Relaxed crystal structures

EuPt3B (P4mm), relaxed in r2SCAN:
{"group": "P4mm", "cell": {"a": 4.008, "c": 5.054}, "sites": [["Eu", "1a", 0, 0, 0], ["Pt", "1b", 0.5, 0.5, 0.1126], ["Pt", "2c", 0.5, 0, 0.5148], ["B", "1b", 0.5, 0.5, 0.7016]]}

VMoPt (P4/mmm), relaxed in r2SCAN:
{"group": "P4/mmm", "cell": {"a": 3.212, "c": 8.716}, "sites": [["V", "1a", 0, 0, 0], ["Pt", "2h", 0.5, 0.5, 0.1626], ["Mo", "2g", 0, 0, 0.3446], ["V", "1d", 0.5, 0.5, 0.5]]}

Tc5Pt4B3 (P3m1), relaxed in r2SCAN:
{"group": "P3m1", "cell": {"a": 2.815, "c": 22.098}, "sites": [["Tc", "1a", 0, 0, 0], ["B", "1b", "1/3", "2/3", 0.0659], ["B", "1a", 0, 0, 0.0985], ["Tc", "1b", "1/3", "2/3", 0.1659], ["B", "1a", 0, 0, 0.2343], ["Tc", "1b", "1/3", "2/3", 0.2975], ["Pt", "1a", 0, 0, 0.3983], ["Tc", "1b", "1/3", "2/3", 0.4982], ["Pt", "1a", 0, 0, 0.5937], ["Pt", "1c", "2/3", "1/3", 0.7019], ["Tc", "1a", 0, 0, 0.7982], ["Pt", "1c", "2/3", "1/3", 0.896]]}
